Relaxed structures: Pm-3m TiRe(110) on I-42d AgInSe2(101)

6 cells of TiRe(110) on 2 of AgInSe2(101), with [001] along [010]; the film is strained by +1.1% and −1.1% in the plane and +0.3% along its normal. The learned potential PET-MAD placed the film on the substrate, for up to three pairs of terminations. DFT then relaxed up to 6 Å on each side of the interface, with the rest of the substrate held and the rest of the film rigid, and the same atoms of each slab alone.

The interface (20 Ag, 20 In, 36 Re, 40 Se and 36 Ti atoms), relaxed in r2SCAN+rVV10:
152
Lattice="6.1283 0 0 0 13.278 0 0 0 51.2" pbc="T T F"
Se 4.161 1.218 6.662
Se 1.097 7.857 6.662
Ag 2.943 6.378 7.367
Ag 6.007 13.017 7.367
Ag 5.814 2.544 8.089
Ag 2.75 9.183 8.089
Se 4.758 5.061 8.432
Se 1.694 11.7 8.432
In 3.163 0.571 8.93
In 0.099 7.21 8.93
Se 1.633 2.544 9.757
Se 4.698 9.183 9.757
In 3.084 4.623 10.393
In 0.02 11.262 10.393
Se 1.527 6.586 11.035
Se 4.592 13.225 11.035
Ag 0 1.964 11.746
Ag 3.064 8.603 11.746
Se 4.564 3.978 12.426
Se 1.5 10.617 12.426
Ag 0 5.991 13.106
Ag 3.064 12.63 13.106
Se 1.532 1.38 13.814
Se 4.596 8.019 13.814
In 3.064 3.378 14.465
In 0 10.017 14.465
Se 1.565 5.392 15.144
Se 4.629 12.031 15.144
In 0 0.766 15.824
In 3.064 7.405 15.824
Se 4.596 2.764 16.475
Se 1.532 9.403 16.475
Ag 0 4.793 17.183
Ag 3.064 11.432 17.183
Se 1.5 0.167 17.863
Se 4.564 6.806 17.863
Ag 3.064 2.18 18.542
Ag 0 8.819 18.542
Se 1.532 4.209 19.251
Se 4.596 10.848 19.251
In 3.064 6.207 19.901
In 0 12.846 19.901
Se 4.629 1.581 20.581
Se 1.565 8.22 20.581
In 0 3.595 21.26
In 3.064 10.234 21.26
Se 4.596 5.593 21.911
Se 1.532 12.232 21.911
Ag 3.064 0.982 22.62
Ag 0 7.621 22.62
Se 1.5 2.995 23.299
Se 4.564 9.634 23.299
Ag 3.064 5.009 23.979
Ag 0 11.648 23.979
Se 4.596 0.398 24.687
Se 1.532 7.037 24.687
In 0 2.396 25.338
In 3.064 9.035 25.338
Se 4.629 4.41 26.017
Se 1.565 11.049 26.017
In 0 6.423 26.697
In 3.064 13.062 26.697
Se 1.532 1.782 27.348
Se 4.596 8.421 27.348
Ag 5.931 10.725 27.983
Ag 2.995 4.087 28.15
Ag 6.03 0.241 28.529
Ag 3.181 6.978 28.92
Se 1 5.538 28.987
Se 3.934 12.111 28.967
Se 4.742 2.588 29.424
Se 1.462 9.321 29.491
In 4.064 0.615 31.121
In 0.961 7.34 31.176
In 5.705 3.982 31.344
Se 4.214 6.787 31.536
In 1.19 10.827 31.502
Se 1.062 0.596 31.564
Se 2.625 3.654 31.858
Se 4.245 10.426 31.892
Ti 2.633 1.498 33.623
Ti 5.683 1.5 33.648
Ti 2.621 6.033 33.568
Ti 5.716 6.024 33.633
Re 4.189 8.227 33.642
Re 4.187 12.589 33.638
Re 4.18 3.727 33.727
Re 1.026 3.792 33.677
Re 1.131 12.579 33.745
Re 1.155 8.216 33.764
Ti 2.668 10.391 33.896
Ti 5.776 10.38 33.88
Re 1.113 1.557 35.825
Re 4.179 1.566 35.822
Re 1.12 5.961 35.834
Re 4.178 5.967 35.793
Ti 2.64 3.763 35.877
Ti 5.711 3.767 35.909
Ti 2.671 8.157 35.903
Ti 5.723 8.158 35.901
Re 4.203 10.394 35.931
Ti 2.667 12.638 35.898
Ti 5.715 12.637 35.889
Re 1.139 10.393 35.961
Ti 2.659 1.563 38.06
Ti 5.721 1.56 38.065
Re 1.125 3.762 38.071
Re 4.183 3.764 38.068
Ti 2.656 5.96 38.061
Ti 5.719 5.963 38.07
Re 1.128 8.173 38.087
Re 4.194 8.173 38.08
Ti 2.663 10.399 38.099
Ti 5.726 10.401 38.099
Re 1.127 12.624 38.084
Re 4.192 12.626 38.075
Re 1.128 1.547 40.252
Re 4.192 1.547 40.252
Ti 2.659 3.76 40.261
Ti 5.723 3.76 40.261
Re 1.128 5.973 40.252
Re 4.192 5.973 40.252
Ti 2.659 8.186 40.261
Ti 5.723 8.186 40.261
Re 1.128 10.399 40.252
Re 4.192 10.399 40.252
Ti 2.659 12.612 40.261
Ti 5.723 12.612 40.261
Ti 2.662 1.545 42.409
Ti 5.726 1.545 42.409
Ti 2.662 5.971 42.409
Ti 5.726 5.971 42.409
Ti 2.662 10.397 42.409
Ti 5.726 10.397 42.409
Re 1.129 3.759 42.473
Re 4.193 3.759 42.473
Re 1.129 8.185 42.473
Re 4.193 8.185 42.473
Re 1.129 12.611 42.473
Re 4.193 12.611 42.473
Re 1.128 1.542 44.533
Re 4.193 1.542 44.533
Re 1.128 5.968 44.533
Re 4.193 5.968 44.533
Re 1.128 10.394 44.533
Re 4.193 10.394 44.533
Ti 2.662 3.758 44.601
Ti 5.726 3.758 44.601
Ti 2.662 8.184 44.601
Ti 5.726 8.184 44.601
Ti 2.662 12.61 44.601
Ti 5.726 12.61 44.601

The strained slab of Pm-3m TiRe(110) alone (36 Re and 36 Ti atoms), relaxed in r2SCAN+rVV10:
72
Lattice="6.1283 0 0 0 13.278 0 0 0 24" pbc="T T F"
Ti 2.672 1.552 6.6
Ti 5.736 1.551 6.601
Re 1.135 3.771 6.561
Re 4.21 3.771 6.561
Ti 2.672 5.99 6.6
Ti 5.736 5.993 6.601
Re 1.141 8.196 6.558
Re 4.203 8.197 6.558
Ti 2.672 10.403 6.601
Ti 5.736 10.402 6.602
Re 1.141 12.622 6.559
Re 4.203 12.623 6.559
Re 1.14 1.556 8.719
Re 4.204 1.556 8.719
Ti 2.672 3.77 8.733
Ti 5.736 3.77 8.734
Re 1.14 5.984 8.72
Re 4.204 5.984 8.72
Ti 2.672 8.196 8.738
Ti 5.736 8.196 8.738
Re 1.14 10.408 8.721
Re 4.204 10.408 8.721
Ti 2.672 12.62 8.735
Ti 5.736 12.62 8.736
Ti 2.672 1.556 10.921
Ti 5.736 1.557 10.921
Re 1.14 3.769 10.913
Re 4.204 3.769 10.913
Ti 2.672 5.982 10.922
Ti 5.736 5.982 10.922
Re 1.14 8.195 10.915
Re 4.204 8.195 10.915
Ti 2.672 10.409 10.922
Ti 5.736 10.409 10.923
Re 1.14 12.622 10.914
Re 4.204 12.622 10.914
Re 1.14 1.556 13.089
Re 4.205 1.556 13.089
Ti 2.672 3.769 13.097
Ti 5.736 3.769 13.097
Re 1.14 5.982 13.089
Re 4.205 5.982 13.089
Ti 2.672 8.195 13.097
Ti 5.736 8.195 13.097
Re 1.14 10.408 13.089
Re 4.205 10.408 13.089
Ti 2.672 12.621 13.097
Ti 5.736 12.621 13.097
Ti 2.674 1.555 15.245
Ti 5.738 1.555 15.245
Ti 2.674 5.981 15.245
Ti 5.738 5.981 15.245
Ti 2.674 10.406 15.245
Ti 5.738 10.406 15.245
Re 1.142 3.768 15.309
Re 4.206 3.768 15.309
Re 1.142 8.194 15.309
Re 4.206 8.194 15.309
Re 1.142 12.62 15.309
Re 4.206 12.62 15.309
Re 1.141 1.551 17.37
Re 4.205 1.551 17.37
Ti 2.675 3.767 17.438
Ti 5.739 3.767 17.438
Re 1.141 5.977 17.37
Re 4.205 5.977 17.37
Ti 2.675 8.193 17.438
Ti 5.739 8.193 17.438
Re 1.141 10.403 17.37
Re 4.205 10.403 17.37
Ti 2.675 12.619 17.438
Ti 5.739 12.619 17.438

The interface (20 Ag, 20 In, 36 Re, 40 Se and 36 Ti atoms), relaxed in r2SCAN+rVV10:
152
Lattice="6.1283 0 0 0 13.278 0 0 0 51.84" pbc="T T F"
Se 4.744 5.175 6.738
Se 1.68 11.814 6.738
Se 1.494 2.68 7.649
Se 4.558 9.319 7.649
In 2.665 0.447 8.025
In 5.729 7.086 8.025
In 3.045 4.545 8.549
In 6.109 11.184 8.549
Se 4.777 0.036 9.399
Se 1.713 6.675 9.399
Ag 0.228 2.178 9.882
Ag 3.292 8.817 9.882
Se 4.532 3.963 10.633
Se 1.468 10.602 10.633
Ag 6.113 5.971 11.276
Ag 3.049 12.61 11.276
Se 1.532 1.38 12.034
Se 4.596 8.019 12.034
In 3.064 3.378 12.684
In 0 10.017 12.684
Se 1.565 5.392 13.364
Se 4.629 12.031 13.364
In 0 0.766 14.043
In 3.064 7.405 14.043
Se 4.596 2.764 14.694
Se 1.532 9.403 14.694
Ag 0 4.793 15.402
Ag 3.064 11.432 15.402
Se 1.5 0.167 16.082
Se 4.564 6.806 16.082
Ag 3.064 2.18 16.762
Ag 0 8.819 16.762
Se 1.532 4.209 17.47
Se 4.596 10.848 17.47
In 3.064 6.207 18.121
In 0 12.846 18.121
Se 4.629 1.581 18.8
Se 1.565 8.22 18.8
In 0 3.595 19.48
In 3.064 10.234 19.48
Se 4.596 5.593 20.131
Se 1.532 12.232 20.131
Ag 3.064 0.982 20.839
Ag 0 7.621 20.839
Se 1.5 2.995 21.519
Se 4.564 9.634 21.519
Ag 3.064 5.009 22.198
Ag 0 11.648 22.198
Se 4.596 0.398 22.907
Se 1.532 7.037 22.907
In 0 2.396 23.557
In 3.064 9.035 23.557
Se 4.629 4.41 24.237
Se 1.565 11.049 24.237
In 0 6.423 24.916
In 3.064 13.062 24.916
Se 1.532 1.782 25.567
Se 4.596 8.421 25.567
Ag 3.064 3.811 26.276
Ag 0 10.45 26.276
Se 1.5 5.824 26.955
Se 4.564 12.463 26.955
Ag 0 1.198 27.635
Ag 3.064 7.837 27.635
Se 1.555 9.882 28.237
Se 4.651 3.21 28.326
In 6.103 5.276 28.984
In 3.055 11.861 28.976
Se 4.667 7.343 29.631
Se 1.473 0.51 29.775
In 3.098 2.493 30.301
In 0.173 9.345 30.425
Se 1.952 4.819 30.69
Se 4.436 11.138 31.08
Ag 3.442 7.078 31.967
Ag 0.554 12.514 31.999
Ag 2.195 10.136 32.117
Ag 0.331 3.625 32.202
Se 4.664 1.451 32.272
Se 0.385 7.368 32.591
Re 4.883 12.044 34.198
Ti 3.262 0.926 34.342
Ti 0.305 0.986 34.312
Re 4.827 3.162 34.312
Re 2.064 7.624 34.344
Re 4.828 7.613 34.343
Ti 0.376 9.823 34.272
Re 1.879 3.159 34.418
Ti 3.397 5.293 34.444
Ti 0.323 5.37 34.425
Re 1.884 12.04 34.363
Ti 3.476 9.879 34.464
Re 1.845 0.952 36.523
Re 4.922 0.952 36.469
Ti 0.317 3.162 36.522
Re 1.874 5.391 36.536
Re 4.939 5.386 36.514
Re 1.882 9.822 36.494
Re 4.973 9.825 36.501
Ti 0.335 12.039 36.471
Ti 3.41 12.047 36.538
Ti 3.387 3.144 36.575
Ti 0.362 7.618 36.56
Ti 3.43 7.613 36.615
Ti 0.341 0.956 38.711
Ti 3.41 0.956 38.726
Re 1.868 3.171 38.726
Re 4.94 3.167 38.716
Ti 0.345 5.386 38.722
Ti 3.415 5.384 38.724
Re 1.88 7.609 38.727
Re 4.955 7.609 38.727
Ti 0.352 9.834 38.707
Ti 3.416 9.832 38.716
Re 1.875 12.031 38.71
Re 4.947 12.031 38.702
Re 1.883 0.965 40.893
Re 4.947 0.965 40.893
Ti 0.35 3.179 40.901
Ti 3.414 3.179 40.901
Re 1.883 5.391 40.893
Re 4.947 5.391 40.893
Ti 0.35 7.605 40.901
Ti 3.414 7.605 40.901
Re 1.883 9.817 40.893
Re 4.947 9.817 40.893
Ti 0.35 12.031 40.901
Ti 3.414 12.031 40.901
Ti 0.352 0.964 43.049
Ti 3.417 0.964 43.049
Ti 0.352 5.39 43.049
Ti 3.417 5.39 43.049
Ti 0.352 9.816 43.049
Ti 3.417 9.816 43.049
Re 1.884 3.177 43.113
Re 4.948 3.177 43.113
Re 1.884 7.603 43.113
Re 4.948 7.603 43.113
Re 1.884 12.029 43.113
Re 4.948 12.029 43.113
Re 1.883 0.96 45.173
Re 4.947 0.96 45.173
Ti 0.353 3.177 45.241
Ti 3.417 3.177 45.241
Re 1.883 5.386 45.173
Re 4.947 5.386 45.173
Ti 0.353 7.603 45.241
Ti 3.417 7.603 45.241
Re 1.883 9.812 45.173
Re 4.947 9.812 45.173
Ti 0.353 12.029 45.241
Ti 3.417 12.029 45.241
